Relaxed structures: amorphous SiO2/HfO2 with an oxide layer of 75% Sr and 25% P

Each slab has the added oxide between SiO2 below and HfO2 above. Learned potentials melted, quenched and relaxed it. DFT then relaxed only its middle, for up to 12 steps.

A slab (Hf24O107P2Si24Sr6), relaxed in r2SCAN:
163
Lattice="10.5 0 0 0 10.5 0 0 0 29" pbc="T T F"
O 7.792 6.409 5.082
O 9.318 0.576 5.195
O 6.5 4.325 5.234
O 5.131 6.697 5.189
O 0.735 9.336 5.219
O 4.4 3.028 5.272
O 9.634 3.344 5.365
O 7.236 1.981 5.52
O 1.735 3.892 5.457
O 2.828 7.731 5.479
O 10.344 5.91 5.572
Si 6.416 5.857 5.656
Si 5.953 2.95 5.836
O 9.013 8.357 5.835
Si 8.843 1.992 5.855
Si 9.833 9.723 5.931
Si 0.259 4.372 5.976
Si 9.035 6.769 6.037
Si 2.049 9.017 6.076
Si 3.193 3.701 6.185
O 2.794 10.474 6.184
Si 3.943 6.858 6.292
O 3.531 5.275 6.666
O 3.059 2.506 7.307
O 6.294 5.914 7.285
O 9.304 1.963 7.424
O 5.747 2.725 7.425
Si 2.815 0.906 7.537
O 4.352 7.884 7.528
O 9.842 10.011 7.531
O 0.318 4.396 7.603
O 8.743 6.346 7.609
O 1.593 8.544 7.559
O 1.346 0.961 8.227
Si 10.226 0.905 8.258
O 3.918 0.04 8.422
Si 7.461 5.685 8.387
O 7.516 4.09 8.704
Si 4.273 8.957 8.76
Si 6.176 3.152 8.96
O 1.418 6.416 8.991
Si 1.549 7.987 9.047
Si 0.85 4.867 9.072
O 2.213 4.051 9.459
O 4.821 3.761 9.633
O 5.668 8.865 9.581
O 9.681 0.958 9.746
O 7.082 6.551 9.667
O 3.019 8.419 9.709
O 6.719 2.119 10.101
O 0.465 8.644 10.052
O 10.25 4.755 10.181
O 8.284 8.808 10.217
Si 6.871 8.013 10.293
Si 3.457 4.098 10.482
Si 9.674 8.69 11.059
Si 9.841 1.133 11.321
O 3.71 5.446 11.305
O 0.775 1.769 11.614
Si 7.146 2.674 11.618
O 3.15 2.953 11.671
O 7.281 4.273 11.73
O 6.517 7.682 11.814
O 8.643 2.008 11.945
O 9.815 10.103 11.939
Sr 2.786 7.472 12.097
Sr 9.39 5.119 12.187
O 9.728 7.539 12.154
Si 1.993 2.228 12.578
O 6.066 2.3 12.739
Sr 5.289 4.738 13.078
O 4.559 8.546 13.228
Si 6.105 8.115 13.335
O 2.604 1 13.408
Sr 5.041 0.439 13.602
O 1.236 3.325 13.59
O 6.996 9.312 13.935
O 3.174 6.066 14.209
O 6.5 6.736 14.172
O 1.38 7.85 14.312
Sr 9.341 8.958 14.261
P 2.102 6.706 15.051
Sr 1.971 10.243 15.386
Hf 0.833 3.605 15.477
O 1.091 5.58 15.484
O 9.337 3.224 15.663
O 10.043 0.296 15.875
O 4.383 10.201 15.893
O 8.96 7.273 16.029
O 2.054 2.177 16.098
O 7.068 4.8 16.094
Hf 7.083 6.806 16.112
O 5.362 7.882 16.337
O 2.627 7.347 16.362
Si 8.311 4 16.718
P 5.03 9.264 16.882
Hf 9.663 1.428 17.336
O 6.289 9.867 17.509
O 7.85 2.703 17.621
O 9.182 5.023 17.607
O 0.422 3.198 17.752
O 3.843 3.57 17.877
O 3.977 9.036 18.047
Hf 2.316 2.347 18.1
O 7.588 7.582 18.135
O 0.574 8.484 18.075
Hf 9.556 6.997 18.19
Hf 2.499 7.369 18.355
O 0.731 0.784 18.469
O 1.121 5.953 18.473
O 8.553 0.462 18.781
O 3.277 0.933 18.98
O 3.923 6.211 18.996
Hf 7.328 9.249 19.246
Hf 0.073 4.451 19.456
Hf 7.379 2.099 19.576
Hf 4.094 4.394 19.58
Hf 0.483 9.709 19.608
O 6.093 0.529 19.805
O 2.178 3.582 19.949
O 9.439 5.945 19.858
Hf 4.31 10.113 19.878
O 5.826 3.355 20.023
O 9.26 8.691 19.97
O 2.302 8.813 20.029
O 9.174 3.024 20.055
O 5.677 8.541 20.1
O 0.507 1.68 21.711
O 4.004 1.681 21.711
O 7.505 1.682 21.713
O 0.507 6.932 21.703
O 4.008 6.933 21.703
O 7.509 6.933 21.705
O 0.507 4.207 21.901
O 4.004 4.207 21.898
O 7.506 4.209 21.901
O 0.507 9.459 21.901
O 4.012 9.46 21.9
O 7.51 9.462 21.897
Hf 2.255 3.09 22.193
Hf 5.754 3.093 22.19
Hf 9.255 3.092 22.192
Hf 2.259 8.344 22.183
Hf 5.76 8.344 22.184
Hf 9.257 8.344 22.186
Hf 0.507 0.427 23.295
Hf 4.01 0.428 23.294
Hf 7.509 0.428 23.294
Hf 0.508 5.68 23.288
Hf 4.006 5.68 23.286
Hf 7.507 5.681 23.288
O 2.255 1.721 23.669
O 5.752 1.725 23.667
O 9.259 1.723 23.667
O 2.257 4.531 23.718
O 5.755 4.535 23.712
O 9.256 4.533 23.715
O 2.256 6.973 23.656
O 5.757 6.976 23.658
O 9.26 6.974 23.66
O 2.26 9.778 23.714
O 5.762 9.781 23.716
O 9.255 9.779 23.719

A slab (Hf24O107P2Si24Sr6), relaxed in r2SCAN:
163
Lattice="10.5 0 0 0 10.5 0 0 0 30" pbc="T T F"
O 3.676 7.601 5.492
O 3.082 10.198 5.626
O 5.307 5.463 5.708
O 2.122 2.226 5.789
O 2.661 4.949 5.783
O 0.123 4.007 5.984
O 5.762 9.239 5.999
Si 3.829 6.07 6.089
O 0.396 0.261 6.217
O 7.866 4.524 6.241
O 7.292 7.121 6.233
Si 4.127 9.036 6.171
O 8.884 2.026 6.342
Si 1.704 3.715 6.346
O 8.358 9.813 6.296
Si 1.979 0.696 6.365
Si 6.698 5.622 6.588
Si 9.169 3.607 6.666
Si 7.172 8.71 6.665
Si 9.377 0.523 6.794
O 3.804 6.419 7.672
O 4.008 9.13 7.788
O 1.901 3.538 7.948
O 2.336 0.606 7.96
O 6.119 5.39 8.14
O 9.402 3.874 8.252
O 7.287 8.563 8.299
O 9.405 0.626 8.421
O 8.967 6.445 8.535
Si 3.455 10.267 8.784
Si 4.685 5.792 8.863
Si 9.754 5.168 9.156
O 0.86 5.498 9.209
Si 8.414 7.812 9.21
O 4.608 0.813 9.306
Si 2.039 4.369 9.322
O 3.63 4.689 9.47
O 9.561 8.851 9.642
Si 9.509 10.479 9.928
O 2.867 9.493 10.066
O 5.019 6.666 10.165
O 7.564 7.377 10.482
O 0.466 0.372 10.556
O 1.627 3.624 10.704
O 9.37 4.941 10.712
Si 4.731 1.084 10.889
O 8.474 0.369 11.11
O 5.975 2.037 11.192
O 3.363 1.825 11.274
Si 3.271 9.303 11.64
Si 4.667 6.736 11.745
O 4.674 10.183 11.749
Si 2.252 2.767 11.901
O 3.406 7.715 11.883
Si 7.471 7.624 12.034
Si 0.771 0.341 12.139
O 7.409 4.088 12.108
Si 8.736 4.984 12.179
O 4.455 5.317 12.439
Si 6.653 2.718 12.49
O 5.942 7.383 12.519
O 2.022 9.889 12.482
O 1.124 1.857 12.632
O 7.773 9.065 12.616
O 8.397 6.48 12.687
Si 8.402 0.112 12.935
O 7.698 1.67 13.121
O 10.054 10.363 13.073
O 2.88 3.511 13.177
O 9.754 4.453 13.354
O 5.488 3.146 13.553
Si 4.267 4.266 13.67
O 3.951 8.961 14.149
Sr 6.272 8.832 14.649
O 8.12 10.372 14.616
P 9.96 4.91 14.864
O 3.983 4.738 15.136
O 9.742 6.412 15.065
Sr 2.099 2.31 15.325
O 0.826 4.423 15.269
Sr 10.124 9.083 15.541
P 3.413 8.981 15.556
O 8.813 4.304 15.734
O 2.045 8.343 15.731
O 0.333 0.908 16.041
Sr 7.846 1.898 16.025
O 3.408 10.481 16.011
O 7.359 7.569 16.308
O 4.478 8.203 16.446
Sr 2.481 6.02 16.56
Hf 8.561 6.116 17.01
O 5.369 1.938 17.148
O 10.473 6.614 17.59
O 6.697 5.481 17.662
Hf 4.022 0.74 17.849
O 2.302 2.057 17.907
Hf 5.937 7.336 17.913
Hf 0.406 0.894 17.976
O 9.26 2.221 18.022
O 9.646 9.798 18.108
O 4.206 6.32 18.434
O 1.826 4.521 18.543
O 2.092 10.056 18.483
O 5.404 9.877 18.575
O 7.949 7.494 18.697
Sr 5.588 3.668 18.884
O 9.006 4.89 18.904
Hf 0.475 5.8 19.336
Hf 9.006 8.932 19.747
O 4.169 1.585 19.786
Hf 9.069 2.893 19.842
Hf 2.134 3.017 19.763
O 2.045 7.084 19.767
O 7.293 1.714 19.859
O 0.452 1.834 19.89
O 6.018 6.775 20.044
Hf 2.036 9.035 20.104
Hf 5.902 0.41 20.236
Hf 7.936 6.03 20.301
O 9.703 7.069 20.34
Hf 4.039 6.437 20.372
O 3.671 4.393 20.59
O 0.274 4.157 20.663
O 7.399 4.155 20.693
O 3.875 8.775 20.749
O 0.2 9.442 20.716
O 7.294 9.45 20.669
O 1.976 0.272 22.341
O 5.476 0.275 22.336
O 8.966 0.274 22.338
O 1.977 5.524 22.346
O 5.48 5.527 22.348
O 8.969 5.525 22.35
O 1.98 2.995 22.535
O 5.477 2.998 22.54
O 8.975 2.999 22.538
O 1.979 8.245 22.537
O 5.481 8.245 22.541
O 8.978 8.245 22.537
Hf 0.228 4.112 22.827
Hf 3.729 4.112 22.828
Hf 7.226 4.115 22.831
Hf 0.227 9.36 22.823
Hf 3.731 9.359 22.821
Hf 7.228 9.361 22.822
Hf 1.978 1.522 23.925
Hf 5.476 1.521 23.924
Hf 8.974 1.524 23.924
Hf 1.979 6.775 23.929
Hf 5.48 6.774 23.934
Hf 8.977 6.775 23.933
O 0.22 0.227 24.294
O 3.73 0.225 24.294
O 7.223 0.228 24.296
O 0.229 2.668 24.347
O 0.229 5.478 24.301
O 3.728 5.477 24.303
O 7.225 5.478 24.312
O 3.725 2.667 24.354
O 7.226 2.67 24.354
O 0.228 7.921 24.352
O 3.729 7.92 24.352
O 7.231 7.923 24.356

A slab (Hf24O107P2Si24Sr6), relaxed in r2SCAN:
163
Lattice="10.5 0 0 0 10.5 0 0 0 30" pbc="T T F"
O 2.317 4.683 5.462
O 10.159 4.002 5.625
O 4.77 3.497 5.656
O 4.715 6.122 5.733
O 7.372 3.883 6.015
Si 3.841 4.795 6.055
O 1.594 2.268 6.236
Si 1.159 3.825 6.251
O 6.919 7.622 6.267
O 6.469 1.469 6.488
Si 6.066 3.047 6.539
O 2.811 0.039 6.609
Si 8.874 3.632 6.576
O 8.157 9.908 6.609
Si 5.41 7.195 6.743
O 4.389 8.449 6.811
O 8.982 2.022 6.87
O 9.612 7.793 7.023
Si 7.846 0.887 7.165
Si 8.081 8.376 7.15
Si 2.26 1.358 7.385
Si 3.17 9.232 7.502
O 3.602 4.779 7.654
O 1.856 8.238 7.668
O 1.033 4.197 7.838
O 8.996 4.578 7.899
O 5.712 3.369 8.111
Si 0.318 7.854 8.144
O 3.384 2.216 8.197
O 5.585 6.609 8.258
O 1.217 0.791 8.488
Si 4.162 3.597 8.596
O 7.567 8.204 8.71
O 7.768 0.681 8.751
Si 10.361 4.846 8.752
O 0.245 6.421 8.918
O 3.718 9.927 8.878
O 10.392 9.069 9.12
Si 6.681 7.012 9.386
O 7.608 5.721 9.723
Si 0.685 10.366 9.719
Si 7.059 0.73 10.221
O 4.107 3.71 10.189
O 9.936 4.47 10.268
O 6.19 2.071 10.52
O 6.177 9.927 10.468
Si 3.447 10.128 10.481
O 1.883 9.794 10.628
O 10.348 0.679 10.827
Si 8.77 5.493 10.799
O 6.062 7.424 10.808
O 3.776 1.151 10.951
Si 4.7 2.486 11.131
O 9.353 6.941 11.234
O 8.028 0.751 11.53
O 4.086 9.035 11.484
Si 5.707 8.815 11.596
O 8.147 4.777 12.115
Si 9.489 0.365 12.181
O 9.537 9.263 12.544
O 4.925 3.06 12.589
Si 9.684 7.672 12.639
Sr 7.293 2.537 13.084
O 0.683 7.235 13.097
O 6.136 8.867 13.106
O 9.659 1.238 13.497
Si 8.368 5.329 13.642
O 8.664 6.931 13.719
O 3.149 6.755 14.038
O 9.768 4.537 14.058
O 1.579 3.556 14.333
Sr 4.069 4.466 14.369
Si 1.636 7.029 14.389
O 7.138 4.824 14.497
O 3.534 1.249 14.642
O 6.125 1.454 14.823
Sr 4.444 8.722 14.814
P 0.493 4.351 15.013
Sr 1.064 1.291 15.311
O 1.039 5.766 15.325
O 1.468 8.382 15.347
P 4.749 1.448 15.525
O 10.468 3.584 16.228
O 4.625 2.827 16.251
O 4.858 0.164 16.422
Sr 7.493 0.166 16.404
Sr 7.446 6.345 16.363
O 5.197 7.027 16.393
O 10.147 10.075 16.417
O 9.794 7.346 16.534
Si 0.314 8.588 16.517
O 1.052 8.594 17.999
O 0.916 1.662 18.106
O 8.862 1.651 18.066
O 3.588 5.053 18.088
O 6.137 5.053 18.139
O 8.809 5.17 18.1
O 6.496 9.145 18.06
O 6.187 1.654 18.223
O 3.792 8.643 18.246
O 3.643 1.601 18.313
O 0.807 5.172 18.332
Hf 4.73 6.747 18.304
Hf 4.771 3.328 18.444
Hf 10.093 3.445 18.447
O 9.085 8.728 18.526
Hf 10.039 0.032 18.623
Hf 10.003 6.82 18.633
Hf 4.821 10.401 18.577
Hf 2.221 1.642 19.738
Hf 2.239 5.113 19.733
Hf 7.406 5.136 19.721
Hf 2.313 8.609 19.735
Hf 7.457 1.728 19.764
Hf 7.471 8.73 19.764
O 8.612 3.433 19.898
O 3.299 6.838 19.917
O 3.344 3.401 19.978
O 8.53 6.838 20.007
O 6.034 6.986 19.982
O 3.321 10.364 20.049
O 8.587 0.057 20.056
O 0.783 3.347 20.141
O 0.824 10.389 20.146
O 6.03 3.414 20.167
O 0.798 7.021 20.192
O 6.047 10.421 20.241
O 1.927 1.674 21.856
O 7.178 1.671 21.859
O 1.923 5.181 21.854
O 7.175 5.17 21.858
O 1.929 8.672 21.851
O 7.18 8.665 21.859
O 9.902 1.674 22.047
O 4.649 5.172 22.05
O 9.898 5.175 22.047
O 9.903 8.673 22.046
O 4.654 1.672 22.053
O 4.654 8.672 22.052
Hf 0.516 3.426 22.338
Hf 5.766 3.424 22.343
Hf 0.518 6.924 22.335
Hf 5.768 6.922 22.343
Hf 0.519 10.423 22.337
Hf 5.769 10.421 22.345
Hf 3.182 1.671 23.44
Hf 8.434 1.671 23.44
Hf 3.179 5.173 23.438
Hf 8.432 5.172 23.439
Hf 3.182 8.671 23.437
Hf 8.437 8.669 23.439
O 1.887 3.428 23.809
O 7.141 3.424 23.813
O 1.89 6.928 23.809
O 7.141 6.921 23.816
O 1.891 10.425 23.808
O 7.143 10.424 23.814
O 4.328 3.423 23.866
O 9.581 3.423 23.863
O 4.33 6.92 23.865
O 9.583 6.922 23.862
O 4.331 10.421 23.866
O 9.583 10.421 23.86

A slab (Hf24O107P2Si24Sr6), relaxed in r2SCAN:
163
Lattice="10.5 0 0 0 10.5 0 0 0 30" pbc="T T F"
O 1.498 8.148 5.447
O 9.318 9.075 5.549
O 4.139 8.991 5.577
O 6.758 9.815 5.817
O 3.448 6.298 5.867
Si 2.994 7.885 6.05
Si 0.307 8.926 6.238
O 0.81 10.486 6.342
Si 5.265 9.789 6.503
Si 8.231 9.89 6.475
O 5.073 0.924 6.678
O 8.931 0.849 6.867
O 4.364 3.748 6.908
O 0.397 2.699 7.12
Si 3.603 5.219 7.128
Si 0.012 1.104 7.23
Si 4.455 2.186 7.515
O 2.082 4.79 7.559
O 2.952 1.601 7.713
O 2.825 8.132 7.658
O 10.45 8.149 7.657
O 5.263 8.869 7.881
O 8.076 9.159 7.908
Si 1.056 3.74 8.228
O 4.382 6.175 8.236
O 8.307 6.559 8.328
Si 4.171 7.804 8.516
Si 9.045 8.014 8.486
O 0.596 0.721 8.728
O 5.297 2.321 8.914
Si 2.056 1.378 9.046
O 6.665 4.502 9.029
O 10.365 4.466 9.035
O 1.785 2.931 9.456
Si 7.545 5.746 9.507
Si 5.684 3.555 9.99
O 9.045 8.341 10.02
O 3.911 7.989 10.089
O 2.803 0.549 10.189
O 6.586 6.756 10.361
O 4.414 4.236 10.608
Si 10.093 4.607 10.615
O 8.639 5.3 10.654
O 6.703 3.186 11.322
O 10.216 3.199 11.405
O 0.646 5.586 11.412
Si 9.121 8.612 11.56
Si 3.784 7.996 11.687
Si 2.737 0.441 11.815
O 0.177 8.171 11.8
O 9.087 10.18 11.945
Si 6.614 6.888 11.972
O 1.154 0.449 12.182
O 2.583 7.013 12.238
O 3.43 9.488 12.174
Si 0.958 6.878 12.32
O 7.931 7.813 12.348
O 5.227 7.667 12.381
Sr 3.1 3.899 12.524
O 3.595 1.518 12.582
Si 7.074 3.896 12.751
O 6.615 5.475 12.753
Si 10.26 0.238 12.932
Si 10.062 3.183 13.049
O 8.637 3.946 13.243
O 9.766 1.639 13.573
O 0.816 3.807 13.782
O 0.375 6.853 13.87
Sr 5.015 0.004 14.035
O 6.446 3.037 14.001
O 10.362 9.616 14.092
O 4.307 4.395 14.601
Si 10.431 8.18 14.771
O 2.56 10.193 14.812
Si 5.295 3.302 15.23
O 3.608 7.922 15.211
O 7.482 10.029 15.291
O 8.946 7.862 15.411
O 4.79 1.8 15.522
P 2.611 8.954 15.678
O 1.178 8.205 15.814
Sr 0.858 5.027 15.945
Sr 8.093 2.122 16.083
P 8.159 9.048 16.227
Sr 4.554 5.991 16.463
O 6.102 3.85 16.572
Sr 2.777 1.537 16.81
O 9.746 3.603 16.825
O 9.371 9.678 16.945
O 2.775 4.184 16.976
O 2.879 9.447 17.083
O 7.147 8.381 17.171
O 7.862 2.479 18.515
O 1.111 2.704 18.684
O 4.413 2.664 18.663
O 7.953 5.075 18.727
O 0.846 5.266 18.674
O 4.47 7.92 18.678
O 1.095 0.071 18.756
Hf 9.735 3.81 18.77
O 4.602 5.223 18.753
O 1.054 8.044 18.78
O 4.535 10.481 18.779
Hf 6.213 3.782 18.871
O 7.954 10.207 18.948
Hf 2.739 3.969 18.963
Hf 6.137 9.213 19.016
Hf 9.943 9.356 18.969
Hf 2.782 9.123 19.145
O 9.44 7.651 19.962
Hf 0.938 6.546 20.209
O 6.436 7.633 20.203
Hf 7.96 1.268 20.25
Hf 1.032 1.403 20.296
Hf 4.473 1.353 20.298
O 9.689 2.402 20.325
Hf 7.997 6.279 20.322
Hf 4.527 6.543 20.258
O 6.247 2.433 20.442
O 2.764 2.475 20.558
O 2.709 5.213 20.641
O 2.771 7.658 20.55
O 6.22 5.103 20.716
O 9.759 5.176 20.742
O 2.765 10.425 20.741
O 6.178 10.379 20.747
O 9.83 10.396 20.717
O 0.997 1.06 22.397
O 4.482 1.053 22.392
O 8.002 1.055 22.397
O 0.998 6.31 22.392
O 4.498 6.306 22.395
O 7.98 6.309 22.397
O 0.992 3.787 22.595
O 4.491 3.777 22.578
O 7.986 3.783 22.585
O 0.997 9.033 22.584
O 4.495 9.029 22.586
O 7.998 9.033 22.594
Hf 2.745 4.9 22.876
Hf 6.237 4.902 22.88
Hf 9.739 4.898 22.877
Hf 6.245 10.144 22.876
Hf 2.745 10.15 22.878
Hf 9.748 10.152 22.884
Hf 0.993 2.314 23.981
Hf 4.489 2.313 23.973
Hf 7.989 2.316 23.975
Hf 0.997 7.566 23.975
Hf 4.494 7.562 23.979
Hf 7.993 7.562 23.981
O 6.239 1.022 24.34
O 2.746 6.273 24.347
O 9.742 6.272 24.343
O 2.741 1.022 24.353
O 9.747 1.024 24.355
O 2.746 3.464 24.404
O 6.236 3.462 24.404
O 9.735 3.463 24.403
O 6.239 6.27 24.358
O 2.744 8.714 24.405
O 6.243 8.712 24.406
O 9.749 8.712 24.407

A slab (Hf24O107P2Si24Sr6), relaxed in r2SCAN:
163
Lattice="10.5 0 0 0 10.5 0 0 0 30" pbc="T T F"
O 9.98 6.447 5.464
O 8.835 9.25 5.485
O 1.002 4.284 5.81
O 8.344 1.584 5.891
Si 9.176 7.733 6.103
O 3.7 4.014 6.228
O 8.813 4.104 6.206
O 4.013 0.08 6.266
O 2.123 1.965 6.331
Si 10.143 5.045 6.305
O 7.734 7.048 6.295
O 5.351 8.254 6.258
Si 8.335 0.041 6.414
O 6.27 3.27 6.476
Si 2.203 3.553 6.636
Si 7.845 2.907 6.727
O 1.362 9.98 6.69
O 5.545 5.747 6.846
O 6.756 10.362 6.753
Si 2.582 0.539 6.918
Si 5.262 9.753 6.882
Si 5.084 4.227 7.044
Si 6.294 7.138 6.976
O 10.095 8.07 7.399
O 9.394 0.018 7.669
Si 0.196 9.522 7.755
O 10.331 5.324 7.907
O 1.98 3.914 8.224
O 7.871 2.614 8.342
O 2.798 0.661 8.518
O 6.611 7.559 8.523
O 4.989 9.603 8.469
O 4.756 4.007 8.614
Si 0.583 4.335 8.954
O 10.26 2.956 9.126
O 0.914 9.46 9.204
Si 5.902 8.674 9.451
Si 8.772 2.601 9.661
Si 2.062 10.486 9.784
Si 4.79 4.496 10.166
O 7.009 9.612 10.181
O 0.851 5.195 10.284
O 6.19 5.265 10.44
O 3.456 5.369 10.512
O 8.486 1.268 10.579
O 8.405 3.804 10.63
O 4.945 7.967 10.556
O 3.222 9.829 10.675
O 1.361 1.052 10.761
Si 7.248 0.373 11.161
O 8.542 6.262 11.216
O 5.883 1.206 11.334
O 4.665 3.328 11.254
Si 2.09 4.953 11.295
Si 7.52 4.957 11.333
Si 4.072 8.847 11.602
O 1.921 3.427 11.736
Si 1.815 1.87 12.111
O 9.77 8.322 12.074
Si 4.837 2.077 12.24
P 8.793 7.25 12.407
O 3.36 1.413 12.472
O 2.885 8.182 12.485
O 7.287 7.791 12.55
O 1.957 5.804 12.656
O 5.154 9.405 12.672
O 7.576 10.377 12.706
O 7.278 4.479 12.814
O 0.733 1.54 13.23
Si 6.647 9.12 13.27
Si 2.815 6.902 13.488
Sr 0.748 9.557 13.593
O 5.442 2.403 13.692
Sr 8.817 2.662 13.678
O 9.084 6.484 13.68
O 4.248 6.457 14.05
Sr 6.7 5.843 14.709
O 2.005 7.268 14.837
O 6.544 8.704 14.8
O 9.247 9.243 15.066
Si 5.363 2.913 15.277
O 4.331 4.181 15.435
O 6.921 3.363 15.602
O 8.753 1.103 15.738
O 9.763 3.757 15.72
Sr 10.388 6.169 15.693
O 0.618 0.167 15.967
Hf 3.582 6.007 16.019
P 9.642 10.364 16.072
O 4.808 1.735 16.197
O 8.18 6.748 16.633
Hf 7.42 8.738 16.612
Sr 1.556 2.585 16.778
O 1.906 5.203 16.791
O 5.354 6.3 16.834
Hf 8.555 2.874 16.99
O 6.157 10.063 17.23
O 9.086 9.734 17.389
O 3.203 7.18 17.985
Hf 5.275 1.124 18.087
O 10.006 1.873 18.051
O 6.852 2.303 18.215
O 3.321 1.723 18.463
O 8.59 4.248 18.483
O 10.315 6.795 18.471
O 6.86 7.842 18.47
Hf 8.283 6.199 18.583
Hf 1.775 5.877 18.784
Hf 5.006 6.454 18.85
O 1.438 3.976 19.092
O 3.696 5.026 19.42
O 0.774 9.89 19.418
O 6.548 5.269 19.46
O 5.408 10.338 19.738
Hf 10.157 1.062 19.813
Hf 3.035 3.063 19.922
Sr 3.125 9.383 19.862
Hf 6.971 3.342 19.955
Hf 10.256 8.321 19.981
Hf 6.831 9.063 20.116
O 8.727 9.884 20.095
O 5.125 2.534 20.285
O 1.493 7.273 20.42
O 8.486 7.255 20.414
O 5.124 7.657 20.436
O 1.478 1.802 20.526
O 8.501 2.121 20.505
O 3.27 3.348 22.112
O 10.272 3.35 22.108
O 6.775 3.353 22.114
O 3.285 8.602 22.119
O 6.781 8.604 22.124
O 10.276 8.599 22.121
O 3.276 0.826 22.309
O 6.777 0.83 22.316
O 10.277 0.825 22.303
O 3.276 6.079 22.307
O 6.776 6.08 22.314
O 10.277 6.078 22.307
Hf 1.526 1.944 22.593
Hf 5.026 1.944 22.6
Hf 8.528 1.945 22.597
Hf 1.527 7.195 22.602
Hf 5.028 7.196 22.606
Hf 8.528 7.198 22.607
Hf 3.273 4.609 23.693
Hf 6.775 4.609 23.698
Hf 10.274 4.608 23.692
Hf 3.278 9.86 23.701
Hf 6.778 9.862 23.705
Hf 10.279 9.862 23.699
O 1.525 0.512 24.125
O 5.025 0.512 24.129
O 8.532 0.513 24.126
O 1.523 3.319 24.062
O 5.024 3.319 24.067
O 8.525 3.32 24.066
O 1.525 5.758 24.122
O 5.022 5.758 24.129
O 8.527 5.759 24.127
O 1.53 8.57 24.071
O 5.029 8.572 24.075
O 8.528 8.571 24.079

A slab (Hf24O107P2Si24Sr6), relaxed in r2SCAN:
163
Lattice="10.5 0 0 0 10.5 0 0 0 29" pbc="T T F"
O 6.786 10.088 5.015
O 1.712 0.873 5.143
O 9.535 0.22 5.22
O 4.285 0.281 5.208
O 4.627 8.132 5.274
O 4.343 5.45 5.521
O 7.779 2.079 5.574
O 3.583 2.873 5.566
O 2.183 6.984 5.589
Si 5.308 9.598 5.625
Si 8.001 0.454 5.753
Si 3.167 1.306 5.775
O 9.868 6.897 5.899
Si 0.483 0.132 5.955
Si 3.774 6.914 5.986
O 8.024 4.979 6.166
O 0.832 9.074 6.228
Si 4.42 4.039 6.349
Si 0.841 7.464 6.377
Si 7.532 3.424 6.498
O 5.934 3.531 6.556
Si 8.569 6.41 6.788
O 7.524 7.674 7.03
O 5.565 9.463 7.222
O 7.997 10.326 7.282
O 0.487 0.898 7.401
O 3.092 1.121 7.381
O 3.866 6.94 7.63
O 8.294 2.97 7.849
Si 7.041 9.083 7.784
O 3.903 4.361 7.864
O 1.005 6.893 7.901
Si 1.804 0.98 8.346
O 9.058 6.115 8.299
Si 3.947 5.738 8.737
O 2.067 10.001 9.036
Si 10.38 6.67 9.064
Si 8.096 2.481 9.351
O 5.358 6.305 9.402
O 6.757 8.704 9.355
O 1.758 2.09 9.492
O 7.382 1.195 9.761
O 10.16 8.087 9.836
O 2.981 5.574 9.997
Si 5.572 7.778 10.081
O 0.274 5.579 10.176
O 4.214 8.697 10.204
O 8.687 3.542 10.344
Si 2.889 9.657 10.397
O 3.304 0.593 11.039
Si 2.358 1.982 11.056
O 3.382 3.268 11.23
Si 0.155 8.583 11.325
O 1.812 8.854 11.351
Si 3.196 4.849 11.464
O 6.17 7.447 11.551
O 7.042 4.89 11.783
Si 0.328 5.636 11.798
Sr 7.443 10.287 11.81
Si 8.324 3.886 11.936
O 9.801 9.738 11.952
O 1.211 1.967 12.099
O 4.465 5.522 12.21
O 1.827 5.223 12.286
O 0.123 7.197 12.265
O 9.636 4.757 12.428
Si 6.042 6.02 12.426
O 8.063 2.56 12.761
Sr 10.294 1.336 13.821
O 6.368 6.254 13.94
O 6.769 10.089 13.963
Sr 1.781 8.149 14.153
Sr 6.715 2.794 14.959
O 4.212 3.508 15.092
O 0.955 10.076 15.102
O 9.508 3.485 15.216
O 8.922 10.156 15.434
O 10.352 7.819 15.532
Si 7.268 9.929 15.47
Sr 8.405 6.344 15.552
O 1.232 2.407 15.666
Sr 4.665 5.906 15.671
O 3.682 8.375 15.783
O 3.67 0.391 15.853
Si 10.267 9.385 15.951
P 0.231 3.514 16.113
O 1.014 4.84 16.166
O 7.005 8.473 16.205
O 6.755 0.774 16.27
Hf 3.305 2.369 16.273
O 6.658 4.72 16.31
P 3.767 9.604 16.665
O 10.328 3.329 17.618
O 10.367 9.458 17.601
O 5.003 9.691 17.622
O 4.864 2.336 17.667
O 2.652 9.573 17.776
O 2.577 3.259 17.946
O 5.338 6.471 17.971
O 7.893 6.459 18.029
O 0.062 6.47 18.143
O 2.592 6.466 18.086
O 7.625 2.896 18.174
Hf 6.559 1.183 18.287
Hf 6.648 4.772 18.272
Hf 6.611 8.134 18.309
O 7.635 9.933 18.343
Hf 1.277 4.806 18.408
Hf 1.196 8.086 18.461
O 10.268 1.184 19.468
Hf 3.819 2.78 19.526
O 5.035 4.501 19.507
Hf 9.208 2.84 19.557
Hf 3.991 6.392 19.559
Hf 9.228 10.029 19.586
O 5.145 1.005 19.747
Hf 9.18 6.418 19.652
O 5.076 8.235 19.739
Hf 3.855 9.941 19.662
O 10.35 4.581 19.833
O 10.35 8.276 19.91
O 2.648 1.116 20.032
O 7.831 4.757 20.019
O 7.797 8.038 20.032
O 2.532 8.206 20.04
O 7.822 1.216 20.076
O 2.575 4.698 20.052
O 3.728 2.916 21.704
O 8.979 2.912 21.701
O 3.729 6.414 21.703
O 8.978 6.41 21.701
O 3.728 9.912 21.703
O 8.978 9.91 21.701
O 1.2 2.912 21.9
O 6.451 2.911 21.898
O 1.201 6.413 21.898
O 6.449 6.411 21.896
O 1.2 9.913 21.899
O 6.449 9.911 21.897
Hf 2.313 1.163 22.187
Hf 7.563 1.161 22.183
Hf 2.313 4.664 22.187
Hf 7.564 4.661 22.183
Hf 2.314 8.163 22.186
Hf 7.563 8.162 22.184
Hf 4.978 2.911 23.288
Hf 10.226 2.911 23.287
Hf 4.977 6.41 23.287
Hf 10.226 6.41 23.287
Hf 4.977 9.91 23.288
Hf 10.227 9.91 23.288
O 0.871 1.161 23.711
O 3.679 1.164 23.661
O 6.122 1.161 23.71
O 8.929 1.164 23.659
O 0.87 4.661 23.709
O 3.679 4.668 23.663
O 6.122 4.66 23.709
O 8.929 4.663 23.66
O 0.871 8.162 23.711
O 3.68 8.164 23.662
O 6.122 8.16 23.707
O 8.929 8.162 23.659
